Relaxed structures from a DFT study of these cases:
- an O vacancy with added 2 H near the interface of amorphous Al2O3 on amorphous InGaZnO4
- an O vacancy near the interface of amorphous Al2O3 on amorphous InGaZnO4

They can include metastable forms and reference structures, such as a clean host or a free molecule. Learned potentials proposed many of the starting structures, and made any amorphous part.

A periodic cell (Al52Ga20H2In20O157Zn20, charge +4), relaxed in r2SCAN:
271
Lattice="11 0 0 0 11 0 0 0 25.6374" pbc="T T T"
Ga 8.341 3.645 0.127
O 0.273 9.836 0.21
O 7.509 9.443 0.273
In 2.565 3.874 0.404
Zn 6.849 0.223 0.64
Zn 3.501 0.488 0.617
O 5.686 7.137 0.692
Ga 5.796 5.251 1.009
In 9.398 9.066 0.963
In 10.871 6.068 1.136
In 3.548 7.392 1.062
O 5.881 3.132 1.2
O 1.37 7.616 1.157
O 8.9 5.145 1.287
O 9.174 2.502 1.367
O 3.898 5.216 1.414
Zn 0.073 2.807 1.526
O 2.997 2.143 1.594
O 3.335 9.769 1.571
O 0.445 0.894 1.682
Zn 1.453 9.562 1.787
O 0.865 4.422 2.202
O 5.855 0.265 2.42
O 9.631 7.552 2.507
O 8.884 10.475 2.509
Ga 5.788 2.108 2.687
Zn 8.718 3.341 2.947
O 6.348 5.469 2.866
Zn 8.363 6.035 2.993
Ga 10.428 0.28 3.051
O 4.185 7.549 3.096
Zn 4.491 4.675 3.303
Ga 2.836 2.024 3.39
In 4.292 9.733 3.391
O 0.494 9.715 3.507
O 7.433 2.04 3.66
O 0.942 6.681 3.849
O 4.514 2.775 3.855
Ga 10.704 8.028 3.946
Ga 1.256 4.855 3.956
In 7.361 10.684 3.955
O 3.117 0.388 4.249
O 9.437 4.475 4.283
In 5.923 7.094 4.322
Zn 2.735 7.179 4.322
O 1.631 2.962 4.426
O 6.015 9.181 4.371
O 3.084 5.226 4.526
O 10.33 1.28 4.566
O 7.929 6.825 4.928
O 3.006 8.889 5.143
Zn 1.631 10.261 5.071
Zn 10.635 3.111 5.159
O 6.435 4.071 5.373
Ga 7.157 2.377 5.454
O 6.209 0.844 5.733
O 8.437 10.135 5.678
O 10.599 8.178 5.754
Zn 4.245 0.728 5.851
H 5.716 4.088 6.035
O 0.748 4.723 6
In 8.397 5.05 6.052
In 2.721 3.942 6.19
O 5.047 6.723 6.207
O 8.785 2.606 6.389
In 9.813 0.473 6.453
In 8.669 8.19 6.584
Zn 0.347 6.543 6.728
O 0.776 10.768 6.717
O 3.034 1.939 6.893
In 3.92 8.285 6.939
H 2.276 1.368 7.116
O 4.474 10.353 7.224
O 4.343 4.09 7.445
O 9.479 6.321 7.394
O 1.775 7.695 7.567
In 6.637 10.722 7.575
Zn 5.635 5.597 7.682
O 7.363 4.607 7.828
O 7.119 8.684 7.842
Ga 0.857 9.325 7.884
O 8.572 0.513 8.139
O 6.107 1.818 8.448
In 8.046 2.645 8.54
Ga 4.421 2.602 8.581
O 10.198 9.11 8.695
O 4.26 8.38 9.021
Zn 8.54 5.622 9.076
Ga 4.038 10.295 9.11
O 2.083 9.828 9.227
O 0.03 1.232 9.423
O 3.609 1.135 9.457
O 9.353 3.887 9.545
O 5.953 6.177 9.476
Zn 2.371 7.724 9.603
O 5.89 10.369 9.713
In 6.394 8.224 9.782
Zn 1.751 0.534 10.006
In 9.476 10.987 10.012
In 0.185 3.187 10.103
O 1.978 4.063 10.079
Ga 10.107 7.964 10.219
O 4.66 3.503 10.288
O 8.428 7.123 10.304
O 0.65 7.022 10.423
Zn 6.109 1.168 10.508
O 8.055 1.513 10.552
Ga 4.858 5.311 10.651
O 3.356 6.504 10.801
Ga 3.106 2.972 11.256
O 9.83 9.442 11.354
O 1.941 1.588 11.58
In 1.58 5.584 11.725
O 3.395 9.394 11.866
In 8.909 2.696 12.033
O 5.934 8.585 11.981
O 10.789 3.668 12.123
Zn 7.685 6.335 12.084
Ga 4.3 7.611 12.064
O 5.147 1.305 12.188
O 5.531 6.024 12.235
O 8.005 4.518 12.443
O 3.042 4.248 12.548
Zn 4.945 10.398 12.502
O 10.07 1.014 12.796
Ga 0.899 1.24 13.054
Ga 9.819 9.015 13.169
O 8.326 7.823 13.25
Ga 2.259 9.103 13.323
O 0.537 8.264 13.418
O 3.21 7.309 13.491
Zn 4.411 4.975 13.606
O 0.599 5.606 13.577
Ga 5.869 2.03 13.701
O 7.742 2.149 13.795
Ga 6.716 8.497 13.824
O 1.553 10.765 13.877
Al 0.012 4.006 13.975
O 5.857 3.809 14.096
Al 7.678 4.108 14.139
O 6.229 10.258 14.075
O 1 2.579 14.249
Al 0.612 6.969 14.655
O 9.51 9.934 14.699
O 9.409 3.831 14.788
In 9.285 1.022 14.876
O 7.435 5.637 15.062
O 3.152 9.258 15.051
O 5.731 7.668 15.235
Al 3.632 7.541 15.347
O 5.265 1.467 15.377
O 4.135 5.752 15.413
O 10.204 7.231 15.648
Al 1.993 10.461 15.635
O 1.961 6.793 15.721
Al 6.14 10.965 15.701
O 3.063 3.45 15.794
Al 5.826 5.774 15.918
Al 1.401 2.554 16.028
O 0.64 4.292 16.048
Al 2.424 5.079 16.094
Al 8.627 6.522 16.084
O 7.781 0.317 16.247
Al 9.867 8.973 16.204
O 2.252 1.039 16.26
O 0.542 9.656 16.335
O 10.537 1.897 16.405
Al 4.587 2.822 16.401
O 8.185 8.272 16.368
Al 9.835 3.603 16.641
O 5.744 4.149 16.806
O 5.519 9.78 16.823
Al 6.533 8.281 16.965
O 8.073 2.805 17.206
O 8.91 5.146 17.188
O 3.933 7.696 17.297
O 6.647 6.46 17.401
Al 7.287 4.303 17.642
O 2.752 10.208 17.664
Al 7.88 1.169 17.789
O 4.284 1.98 17.905
O 2.51 5.228 17.854
Al 4.189 9.329 17.872
O 1.525 2.589 18.033
Al 1.026 9.601 18.044
Al 2.64 1.09 18.106
Al 2.729 6.887 18.345
O 10.15 9.092 18.404
O 10.31 3.511 18.477
Al 10.886 1.797 18.648
Al 1.156 4.306 18.636
O 1.374 7.972 18.564
O 6.466 0.565 18.663
O 9.323 0.811 18.731
O 6.762 8.549 18.743
O 0.864 0.202 18.811
O 0.118 5.744 18.884
Al 9.455 5.046 19.212
Al 7.215 6.825 19.16
Al 10.702 7.438 19.241
O 7.467 4.76 19.336
O 8.953 6.848 19.325
Al 5.092 1.546 19.443
Al 9.473 10.275 19.593
O 4.559 9.371 19.652
Al 6.384 10.012 19.802
O 3.357 0.902 19.861
O 3.471 6.746 19.944
O 1.904 4.227 20.322
O 0.446 1.9 20.441
O 5.951 2.857 20.405
O 5.97 6.43 20.375
O 8.006 10.18 20.507
Al 0.96 0.177 20.692
Al 4.841 7.784 20.747
Al 6.154 4.664 20.767
O 2.083 9.758 20.842
O 5.6 0.398 20.913
O 9.766 4.668 20.931
Al 3.75 10.494 20.929
Al 2.956 5.47 21.047
O 0.119 7.479 20.965
O 10.455 10.292 21.021
Al 1.312 2.991 21.449
O 6.178 8.816 21.501
Al 6.561 1.755 21.723
O 4.386 4.588 21.655
Al 1.677 8.144 21.74
Al 0.056 5.774 21.772
O 3.607 8.204 22.021
O 1.823 6.267 22.137
Al 7.623 9.572 22.112
O 8.233 2.279 22.236
O 7.189 4.815 22.29
Al 8.877 4.133 22.382
O 0.968 0.426 22.519
O 2.691 2.42 22.489
O 0.471 3.979 22.605
O 3.87 10.906 22.739
Al 10.622 10.157 22.814
Al 4.139 3.343 22.889
O 9.806 5.949 23.04
O 9.073 9.02 22.966
O 7.099 0.049 23.108
O 5.592 2.34 23.111
Al 2.452 0.809 23.268
O 0.776 8.797 23.266
Al 4.134 7.876 23.638
Al 8.446 1.297 23.728
Al 6.593 5.726 23.684
O 5.044 6.423 23.692
Al 9.276 7.42 23.735
Al 5.356 10.799 23.703
O 9.941 0.402 24.151
O 9.322 3.65 24.164
O 7.589 7.121 24.23
Al 0.094 3.896 24.275
O 5.334 9.105 24.265
O 4.082 3.46 24.672
O 2.819 7.955 24.79
O 2.125 0.445 24.923
Al 5.704 2.593 25.013
Al 1.037 8.309 24.987
O 7.473 1.89 25.114
O 6.701 4.551 25.078
O 5.172 0.765 25.221
O 0.983 5.085 25.236
O 10.248 7.581 25.233
Al 6.52 8.173 25.195
O 0.61 2.51 25.252
Al 0.408 0.673 25.41

A periodic cell (Al52Ga20H2In20O157Zn20, charge +4), relaxed in r2SCAN:
271
Lattice="11 0 0 0 11 0 0 0 25.6374" pbc="T T T"
Ga 8.358 3.653 0.191
O 0.262 9.843 0.224
O 7.513 9.426 0.292
In 2.574 3.866 0.422
Zn 6.862 0.212 0.619
Zn 3.511 0.488 0.603
O 5.679 7.13 0.697
Ga 5.805 5.248 1.039
In 9.396 9.029 0.986
In 10.89 6.072 1.116
In 3.541 7.354 1.057
O 1.378 7.626 1.13
O 5.898 3.114 1.219
O 8.936 5.185 1.205
O 9.165 2.499 1.447
Zn 0.072 2.814 1.546
O 3.909 5.196 1.451
O 3.019 2.126 1.605
O 3.324 9.776 1.567
O 0.452 0.898 1.71
Zn 1.447 9.556 1.783
O 0.882 4.426 2.198
O 5.868 0.209 2.417
O 9.627 7.508 2.524
O 8.906 10.438 2.545
Ga 5.805 2.058 2.671
O 6.37 5.458 2.889
Zn 8.426 5.85 3
Ga 10.438 0.28 3.077
O 4.238 7.537 3.092
Zn 8.887 2.999 3.196
In 4.343 9.688 3.326
Ga 2.873 2.024 3.398
Zn 4.52 4.644 3.362
O 0.499 9.722 3.516
O 1.032 6.749 3.735
O 7.382 1.916 3.751
O 4.561 2.719 3.865
Ga 1.282 4.902 3.931
Ga 10.718 8.001 3.933
In 7.402 10.645 3.996
O 3.116 0.378 4.301
O 9.382 4.406 4.33
In 5.984 7.087 4.338
O 1.655 2.941 4.408
Zn 2.819 7.12 4.351
O 6.006 9.196 4.436
O 10.194 1.34 4.552
O 3.101 5.17 4.572
O 7.961 6.834 4.992
Zn 1.661 10.152 5.028
O 3.057 8.854 5.161
Zn 10.765 3.08 5.421
O 6.375 4.076 5.393
Ga 7.048 2.374 5.511
Zn 4.356 0.423 5.738
O 10.64 8.229 5.74
O 0.709 4.922 5.812
O 8.446 10.141 5.763
O 6.213 0.811 5.873
H 5.544 4.053 5.908
In 8.375 5.043 6.071
O 5.04 6.64 6.202
In 2.465 3.804 6.255
In 9.698 0.589 6.523
O 8.66 2.579 6.465
Zn 0.351 6.601 6.695
In 8.73 8.205 6.694
O 0.77 10.774 6.722
In 3.934 8.196 6.972
H 1.133 0.633 7.079
O 0.875 2.518 7.066
O 4.472 10.276 7.228
O 4.215 3.771 7.311
O 9.509 6.265 7.402
Zn 5.582 5.46 7.642
O 1.794 7.677 7.565
In 6.671 10.696 7.699
O 7.348 4.59 7.881
O 7.069 8.639 7.865
Ga 0.819 9.244 7.945
O 8.592 0.498 8.308
O 10.119 8.921 8.512
O 6.097 1.782 8.569
In 8 2.639 8.603
Ga 4.445 2.565 8.694
In 0.361 3.079 9.025
O 3.394 1.104 9.085
Zn 8.607 5.572 9.076
O 4.2 8.366 9.052
Ga 3.979 10.273 9.087
O 2.009 9.768 9.271
O 0.068 1.064 9.411
O 5.731 6.113 9.421
O 9.487 3.822 9.534
Zn 2.29 7.693 9.655
In 6.298 8.148 9.775
O 5.8 10.359 9.751
O 1.867 3.994 9.989
Zn 1.753 0.479 10.101
Ga 9.979 7.95 10.133
O 4.54 3.473 10.328
O 8.31 7.079 10.256
In 9.499 0.212 10.414
O 0.503 6.978 10.362
Zn 6.162 1.12 10.591
O 8.008 1.703 10.619
Ga 4.678 5.3 10.666
O 3.195 6.487 10.858
Ga 2.925 3.022 11.251
O 9.752 9.38 11.314
O 2.187 1.429 11.666
In 1.277 5.446 11.657
In 9.159 2.982 11.819
O 3.354 9.4 11.857
O 5.887 8.541 11.989
Zn 7.552 6.388 12.077
Ga 4.221 7.589 12.077
O 5.203 1.252 12.22
O 10.988 3.771 12.208
O 5.45 6.002 12.207
O 10.138 1.044 12.411
O 8.092 4.627 12.419
O 2.953 4.31 12.502
Zn 4.9 10.378 12.525
Ga 0.911 1.252 12.977
Ga 9.801 8.976 13.146
O 8.29 7.835 13.249
Ga 2.242 9.125 13.339
O 0.52 8.28 13.422
Zn 4.36 4.905 13.603
O 3.203 7.377 13.552
Ga 5.975 2.025 13.677
O 7.854 2.194 13.701
O 0.645 5.649 13.669
Ga 6.685 8.506 13.833
O 1.482 10.77 13.876
O 5.906 3.817 14.007
Al 0.064 4.047 14.066
Al 7.73 4.131 14.086
O 6.219 10.262 14.084
O 0.887 2.486 14.284
O 9.513 10.018 14.617
Al 0.632 7.021 14.697
O 9.42 3.857 14.815
In 9.276 1.103 14.855
O 7.439 5.656 15.037
O 3.128 9.303 15.082
O 5.711 7.678 15.246
O 5.32 1.502 15.361
O 4.125 5.757 15.389
Al 3.63 7.574 15.364
O 10.186 7.292 15.642
Al 1.948 10.491 15.625
Al 6.148 10.98 15.708
O 3.061 3.45 15.76
O 1.964 6.831 15.789
Al 5.825 5.788 15.884
Al 1.393 2.547 16.042
O 0.656 4.287 16.018
Al 2.433 5.091 16.086
Al 8.615 6.553 16.076
Al 9.829 9.038 16.144
O 7.797 0.339 16.24
O 2.26 1.047 16.27
O 8.158 8.323 16.331
O 0.496 9.704 16.343
O 10.515 1.906 16.438
Al 4.589 2.824 16.386
Al 9.81 3.615 16.659
O 5.742 4.165 16.77
O 5.511 9.802 16.828
Al 6.515 8.294 16.967
O 8.065 2.832 17.217
O 8.914 5.174 17.183
O 3.951 7.708 17.307
O 6.666 6.467 17.38
Al 7.277 4.34 17.628
O 2.732 10.218 17.69
Al 7.882 1.188 17.791
O 4.287 1.992 17.897
O 2.513 5.225 17.851
Al 4.176 9.349 17.876
O 1.524 2.602 18.031
Al 2.639 1.097 18.116
Al 1 9.616 18.052
Al 2.72 6.895 18.331
O 10.151 9.113 18.445
O 10.312 3.532 18.48
O 1.368 7.986 18.56
O 6.467 0.578 18.66
Al 10.878 1.811 18.654
Al 1.162 4.317 18.653
O 6.756 8.554 18.741
O 0.853 0.221 18.821
O 9.313 0.835 18.75
O 0.125 5.759 18.897
Al 9.456 5.065 19.216
Al 7.215 6.832 19.16
Al 10.699 7.457 19.248
O 7.46 4.782 19.328
O 8.953 6.861 19.325
Al 5.097 1.564 19.442
Al 9.47 10.298 19.611
O 4.558 9.389 19.655
Al 6.382 10.023 19.804
O 3.362 0.924 19.864
O 3.463 6.756 19.937
O 1.909 4.233 20.333
O 0.446 1.92 20.445
O 5.957 2.871 20.41
O 5.966 6.442 20.375
O 8 10.19 20.513
Al 0.954 0.195 20.701
Al 4.836 7.797 20.741
Al 6.158 4.678 20.776
O 2.083 9.777 20.849
O 5.601 0.413 20.914
O 9.761 4.686 20.934
Al 3.752 10.515 20.929
O 0.114 7.495 20.975
O 10.447 10.319 21.041
Al 2.958 5.484 21.051
Al 1.313 2.999 21.463
O 6.173 8.829 21.505
Al 6.569 1.766 21.73
O 4.388 4.601 21.665
Al 1.677 8.157 21.742
Al 0.052 5.786 21.775
O 3.606 8.206 22.021
O 1.817 6.274 22.14
Al 7.622 9.584 22.119
O 8.241 2.296 22.24
O 7.192 4.825 22.301
Al 8.887 4.147 22.399
O 0.969 0.45 22.525
O 2.695 2.436 22.506
O 0.452 3.974 22.613
O 3.874 10.918 22.744
Al 10.621 10.175 22.827
Al 4.146 3.356 22.902
O 9.07 9.024 22.974
O 7.106 0.069 23.111
O 5.604 2.358 23.12
O 9.803 5.943 23.054
Al 2.454 0.819 23.276
O 0.784 8.82 23.267
Al 4.144 7.884 23.636
Al 8.467 1.336 23.741
Al 6.594 5.719 23.705
O 5.05 6.429 23.703
Al 9.272 7.421 23.74
Al 5.364 10.807 23.701
O 9.947 0.415 24.162
O 9.319 3.625 24.192
O 7.591 7.116 24.243
Al 0.093 3.89 24.289
O 5.346 9.112 24.267
O 4.089 3.461 24.688
O 2.83 7.966 24.787
O 2.12 0.446 24.929
Al 5.725 2.609 25.024
Al 1.044 8.324 24.98
O 7.491 1.89 25.144
O 6.694 4.539 25.099
O 5.183 0.771 25.222
O 1.008 5.077 25.23
O 10.26 7.591 25.224
Al 6.519 8.166 25.202
O 0.605 2.509 25.279
Al 0.405 0.674 25.427

A periodic cell (Al52Ga20H2In20O157Zn20, charge +3, net moment 1 μB), relaxed in r2SCAN:
271
Lattice="11 0 0 0 11 0 0 0 25.6374" pbc="T T T"
Ga 8.344 3.67 0.12
O 7.511 9.454 0.245
O 0.276 9.844 0.183
In 2.561 3.887 0.402
Zn 6.861 0.237 0.633
Zn 3.505 0.498 0.62
O 5.673 7.138 0.657
Ga 5.787 5.255 0.999
In 9.396 9.07 0.951
In 10.872 6.077 1.126
In 3.542 7.403 1.059
O 1.364 7.628 1.138
O 5.864 3.142 1.18
O 8.902 5.18 1.22
O 9.17 2.52 1.357
O 3.892 5.227 1.407
Zn 0.072 2.814 1.514
O 2.991 2.153 1.588
O 3.326 9.774 1.558
O 0.438 0.898 1.657
Zn 1.443 9.575 1.777
O 0.878 4.426 2.178
O 5.835 0.272 2.391
O 9.618 7.556 2.49
O 8.861 10.501 2.463
Ga 5.754 2.113 2.662
O 6.348 5.479 2.841
Ga 10.409 0.291 3.023
Zn 8.736 3.268 2.983
Zn 8.37 6.001 2.968
O 4.18 7.561 3.084
Zn 4.497 4.691 3.312
Ga 2.814 2.042 3.387
In 4.275 9.746 3.387
O 0.468 9.728 3.489
O 7.389 2.037 3.652
O 4.498 2.784 3.841
O 0.938 6.691 3.805
Ga 1.245 4.865 3.941
Ga 10.689 8.029 3.932
In 7.348 10.701 3.935
O 3.091 0.4 4.238
O 9.421 4.502 4.241
In 5.924 7.11 4.307
Zn 2.728 7.183 4.314
O 1.612 2.978 4.427
O 6.005 9.199 4.358
O 10.266 1.335 4.505
O 3.072 5.236 4.518
O 7.926 6.84 4.913
O 2.988 8.898 5.127
Zn 1.609 10.262 5.06
Zn 10.622 3.143 5.178
O 6.396 4.105 5.345
Ga 7.105 2.402 5.442
O 8.44 10.148 5.641
O 6.177 0.859 5.73
O 10.593 8.186 5.739
Zn 4.213 0.746 5.845
H 5.684 4.134 6.013
O 0.719 4.755 5.992
In 8.389 5.065 6.033
In 2.69 3.975 6.204
O 5.038 6.747 6.194
In 9.799 0.51 6.408
O 8.747 2.652 6.36
In 8.647 8.207 6.55
Zn 0.328 6.57 6.733
O 0.762 10.793 6.702
O 3.021 1.964 6.901
In 3.901 8.301 6.93
H 2.259 1.397 7.123
O 4.443 10.372 7.223
O 9.455 6.347 7.393
O 4.316 4.125 7.459
O 1.757 7.726 7.576
In 6.612 10.747 7.567
Zn 5.619 5.624 7.668
O 7.335 4.626 7.804
O 7.118 8.718 7.839
Ga 0.849 9.365 7.886
O 8.557 0.545 8.104
O 6.078 1.836 8.448
In 8.017 2.663 8.506
Ga 4.391 2.624 8.574
O 10.196 9.136 8.712
O 4.244 8.398 9.019
Zn 8.494 5.655 9.055
Ga 4.01 10.318 9.106
O 2.066 9.858 9.245
O 3.589 1.165 9.473
O 0.026 1.257 9.462
O 5.961 6.199 9.47
O 9.294 3.909 9.551
Zn 2.362 7.744 9.594
O 5.856 10.389 9.718
In 6.381 8.253 9.77
In 0.159 3.251 10.005
In 9.465 10.977 9.961
Zn 1.738 0.56 10.053
O 1.972 4.076 10.085
Ga 10.104 7.979 10.227
O 4.655 3.522 10.293
O 8.423 7.143 10.309
O 0.649 7.034 10.437
Zn 6.084 1.194 10.489
O 8.038 1.495 10.536
Ga 4.863 5.33 10.639
O 3.363 6.526 10.797
Ga 3.101 2.984 11.257
O 9.843 9.463 11.365
O 1.991 1.579 11.644
In 1.602 5.613 11.726
O 3.39 9.411 11.886
In 8.882 2.681 11.991
O 10.768 3.664 12.046
O 5.93 8.604 11.988
Zn 7.679 6.341 12.067
Ga 4.299 7.631 12.064
O 5.166 1.322 12.198
O 5.538 6.038 12.229
O 3.042 4.267 12.548
O 8.046 4.532 12.454
Zn 4.956 10.417 12.489
O 10.085 1.073 12.851
Ga 0.918 1.286 13.099
Ga 9.82 9.014 13.168
O 8.327 7.823 13.252
Ga 2.252 9.124 13.334
O 0.543 8.261 13.43
O 3.212 7.311 13.493
Zn 4.418 4.992 13.6
O 0.598 5.59 13.591
Ga 5.883 2.051 13.706
O 7.758 2.18 13.812
Al 10.941 3.998 13.812
Ga 6.718 8.507 13.818
O 1.535 10.783 13.905
O 5.87 3.832 14.09
Al 7.7 4.121 14.143
O 6.239 10.27 14.075
O 0.991 2.674 14.271
Al 0.615 6.96 14.662
O 9.511 9.93 14.699
O 9.45 3.889 14.798
In 9.29 1.021 14.884
O 7.44 5.644 15.069
O 3.141 9.262 15.058
O 5.733 7.678 15.232
Al 3.635 7.547 15.345
O 5.277 1.48 15.38
O 4.144 5.759 15.416
O 1.966 6.785 15.724
O 10.209 7.229 15.656
Al 1.99 10.47 15.654
Al 6.148 10.974 15.698
O 3.066 3.457 15.806
Al 5.832 5.775 15.919
Al 1.391 2.576 16.057
Al 2.454 5.088 16.13
Al 8.633 6.521 16.09
Al 9.868 8.973 16.202
O 7.788 0.311 16.25
O 2.246 1.056 16.261
O 0.686 4.299 16.33
O 0.537 9.663 16.347
O 10.539 1.909 16.389
Al 4.588 2.823 16.408
O 8.189 8.27 16.373
Al 9.858 3.615 16.657
O 5.746 4.15 16.807
O 5.521 9.791 16.818
Al 6.532 8.286 16.96
O 8.071 2.799 17.192
O 8.902 5.144 17.196
O 3.939 7.714 17.294
O 6.639 6.468 17.402
Al 7.29 4.291 17.643
O 2.747 10.217 17.659
Al 7.886 1.168 17.79
O 4.285 1.975 17.908
O 2.583 5.247 17.884
Al 4.192 9.346 17.87
Al 2.638 1.091 18.116
O 1.524 2.561 18.076
Al 1.02 9.602 18.055
Al 2.749 6.908 18.356
O 10.149 9.087 18.409
O 10.278 3.493 18.503
Al 1.132 4.329 18.513
O 1.379 7.975 18.564
O 6.468 0.566 18.659
O 9.325 0.808 18.733
Al 10.887 1.802 18.693
O 6.764 8.556 18.738
O 0.854 0.193 18.831
O 0.097 5.754 18.83
Al 9.452 5.045 19.213
Al 7.211 6.829 19.156
Al 10.697 7.433 19.233
O 7.459 4.757 19.334
O 8.945 6.849 19.335
Al 5.092 1.541 19.446
O 4.562 9.376 19.647
Al 9.476 10.274 19.596
Al 6.386 10.014 19.802
O 3.361 0.892 19.863
O 3.473 6.774 19.958
O 1.86 4.258 20.279
O 5.952 2.854 20.397
O 5.967 6.432 20.369
O 0.431 1.887 20.472
O 8.008 10.186 20.506
Al 0.956 0.169 20.708
Al 6.146 4.663 20.756
Al 4.845 7.788 20.755
O 2.078 9.752 20.831
O 5.604 0.396 20.91
O 9.769 4.674 20.928
Al 3.746 10.481 20.934
Al 2.942 5.466 21.015
O 0.128 7.464 20.953
O 10.451 10.284 21.029
Al 1.31 3.02 21.417
O 6.186 8.819 21.493
O 4.372 4.58 21.621
Al 6.561 1.754 21.721
Al 1.68 8.141 21.734
Al 0.067 5.768 21.772
O 3.613 8.243 22.017
O 1.839 6.273 22.133
Al 7.623 9.583 22.113
O 8.231 2.286 22.22
O 7.183 4.82 22.276
Al 8.87 4.139 22.371
O 0.975 0.404 22.53
O 2.683 2.428 22.461
O 0.485 3.996 22.595
O 3.871 10.922 22.735
Al 10.619 10.152 22.822
Al 4.13 3.351 22.873
O 9.807 5.949 23.036
O 9.068 9.022 22.965
O 7.097 0.065 23.098
O 5.588 2.354 23.098
Al 2.453 0.826 23.264
O 0.771 8.785 23.254
O 5.036 6.425 23.638
Al 4.133 7.882 23.63
Al 8.454 1.323 23.723
Al 6.585 5.731 23.67
Al 9.273 7.419 23.73
Al 5.354 10.808 23.701
O 9.937 0.411 24.14
O 9.32 3.639 24.143
O 7.581 7.125 24.212
O 5.335 9.11 24.25
Al 0.093 3.906 24.263
O 4.069 3.468 24.653
O 2.819 7.958 24.778
O 2.134 0.467 24.919
Al 5.701 2.608 25
Al 1.036 8.31 24.978
O 7.471 1.905 25.105
O 6.689 4.555 25.057
O 5.172 0.777 25.21
O 0.604 2.518 25.234
O 0.981 5.096 25.218
O 10.246 7.59 25.219
Al 6.522 8.183 25.183
Al 0.412 0.681 25.397
